Relaxed surfaces of Zr9Al5Ru12Bi2Cs2 (P-4m2)

Miller indices refer to the conventional cell with roughly a = 4.4 Å, c = 29.7 Å. A slab's termination, or an adsorbate's site, needn't be the most stable one. Unless it was free, the lattice is the bulk crystal's, which may come from another functional.

A (001) slab (5 Al, 2 Bi, 2 Cs, 12 Ru and 9 Zr atoms), relaxed in PBEsol:
30
Lattice="4.4424 0 0 0 4.4424 0 0 0 43.1886" pbc="T T F"
Cs 0 2.221 8.143
Bi 2.221 0 10.058
Zr 0 0 12.21
Zr 2.221 2.221 12.282
Ru 2.221 0 13.824
Ru 0 2.221 13.766
Al 2.221 2.221 15.431
Zr 0 0 15.475
Ru 2.221 0 16.946
Ru 0 2.221 16.944
Al 0 0 18.518
Zr 2.221 2.221 18.52
Ru 2.221 0 20.048
Ru 0 2.221 20.046
Zr 0 0 21.594
Al 2.221 2.221 21.594
Ru 2.221 0 23.143
Ru 0 2.221 23.141
Al 0 0 24.671
Zr 2.221 2.221 24.669
Ru 2.221 0 26.244
Ru 0 2.221 26.243
Zr 0 0 27.714
Al 2.221 2.221 27.758
Ru 2.221 0 29.423
Ru 0 2.221 29.365
Zr 2.221 2.221 30.907
Zr 0 0 30.979
Bi 0 2.221 33.131
Cs 2.221 0 35.046

A (001) slab with Al5Bi4Ru12Zr9 beyond the crystal's formula (10 Al, 6 Bi, 2 Cs, 24 Ru and 18 Zr atoms), relaxed in PBEsol:
60
Lattice="6.2825 0 0 0 6.2825 0 0 0 43.1886" pbc="T T F"
Cs 1.571 1.571 7.998
Bi 4.712 4.712 9.821
Bi 4.712 1.571 9.996
Bi 1.571 4.712 9.996
Zr 0.017 0.017 12.214
Zr 3.124 3.124 12.214
Zr 6.279 3.145 12.282
Zr 3.145 6.279 12.282
Ru 1.571 1.571 13.8
Ru 4.712 1.571 13.827
Ru 1.571 4.712 13.826
Ru 4.712 4.712 13.793
Al 3.137 0.005 15.423
Al 0.005 3.136 15.423
Zr 0.002 0.001 15.473
Zr 3.14 3.14 15.473
Ru 1.571 1.571 16.95
Ru 4.712 1.571 16.948
Ru 1.571 4.712 16.948
Ru 4.712 4.712 16.945
Al 0 0 18.516
Zr 3.142 -0.001 18.518
Zr 0 3.142 18.518
Al 3.142 3.141 18.516
Ru 1.571 1.571 20.048
Ru 4.712 1.571 20.048
Ru 1.571 4.712 20.047
Ru 4.712 4.712 20.047
Zr 0.001 0 21.594
Al 3.142 0 21.594
Al 0 3.141 21.594
Zr 3.141 3.141 21.594
Ru 1.571 1.571 23.142
Ru 4.712 1.571 23.142
Ru 1.571 4.712 23.141
Ru 4.712 4.712 23.141
Al 0 0 24.673
Zr 3.142 0.001 24.67
Zr 0 3.141 24.67
Al 3.142 3.141 24.673
Ru 1.571 1.571 26.241
Ru 4.712 1.571 26.243
Ru 1.571 4.712 26.239
Ru 4.712 4.712 26.24
Zr 3.14 3.143 27.716
Zr 0.002 6.281 27.716
Al 0.005 3.146 27.765
Al 3.137 6.278 27.765
Ru 1.571 1.571 29.362
Ru 4.712 1.571 29.396
Ru 1.571 4.712 29.388
Ru 4.712 4.712 29.362
Zr 3.145 0.004 30.907
Zr 6.279 3.138 30.907
Zr 3.124 3.158 30.975
Zr 0.017 6.265 30.975
Bi 1.571 1.571 33.193
Bi 4.712 4.712 33.193
Bi 4.712 1.571 33.367
Cs 1.571 4.712 35.191

A (001) slab with Bi4Cs8 beyond the crystal's formula (10 Al, 8 Bi, 12 Cs, 24 Ru and 18 Zr atoms), relaxed in PBEsol:
72
Lattice="6.2825 0 0 0 6.2825 0 0 0 57.2424" pbc="T T F"
Cs 4.512 1.457 7.934
Cs 1.771 4.999 7.933
Bi 1.137 2.092 10.124
Bi 5.146 4.365 10.123
Cs 4.48 1.425 12.205
Cs 1.803 5.032 12.205
Cs 1.533 1.696 15.224
Cs 4.75 4.761 15.225
Bi 4.692 1.638 17.08
Bi 1.591 4.819 17.08
Zr 0 0.087 19.236
Zr 3.142 3.229 19.236
Zr 3.141 0.087 19.31
Zr 0 3.228 19.303
Ru 1.57 1.659 20.79
Ru 4.713 1.659 20.849
Ru 1.57 4.798 20.849
Ru 4.713 4.798 20.79
Zr 0 0.087 22.501
Al 3.141 0.087 22.456
Al 0 3.229 22.455
Zr 3.141 3.229 22.501
Ru 1.571 1.658 23.97
Ru 4.712 1.658 23.972
Ru 1.571 4.799 23.972
Ru 4.712 4.799 23.97
Al 0 0.087 25.543
Zr 3.141 0.087 25.545
Zr 0 3.229 25.545
Al 3.141 3.229 25.543
Ru 1.571 1.658 27.073
Ru 4.712 1.658 27.075
Ru 1.571 4.799 27.075
Ru 4.712 4.799 27.073
Zr 0 0.087 28.621
Al 3.141 0.087 28.621
Al 0 3.229 28.621
Zr 3.141 3.229 28.621
Ru 1.571 1.658 30.168
Ru 4.712 1.658 30.169
Ru 1.571 4.799 30.169
Ru 4.712 4.799 30.168
Al 0 0.087 31.699
Zr 3.141 0.087 31.697
Zr 0 3.229 31.697
Al 3.141 3.229 31.699
Ru 1.571 1.658 33.27
Ru 4.712 1.658 33.272
Ru 1.571 4.799 33.272
Ru 4.712 4.799 33.27
Zr 0 0.087 34.742
Zr 3.141 3.229 34.742
Al 3.141 0.087 34.787
Al 0 3.229 34.787
Ru 1.572 1.657 36.394
Ru 4.71 4.8 36.394
Ru 4.711 1.657 36.452
Ru 1.571 4.8 36.452
Zr 3.141 0.087 37.939
Zr 0 3.229 37.933
Zr 0 0.087 38.006
Zr 3.141 3.228 38.006
Bi 1.55 1.678 40.162
Bi 4.732 4.779 40.162
Cs 4.674 1.62 42.018
Cs 1.608 4.837 42.018
Cs 1.338 1.89 45.037
Cs 4.944 4.566 45.037
Bi 4.278 1.223 47.119
Bi 2.004 5.233 47.119
Cs 1.37 1.858 49.309
Cs 4.911 4.598 49.309
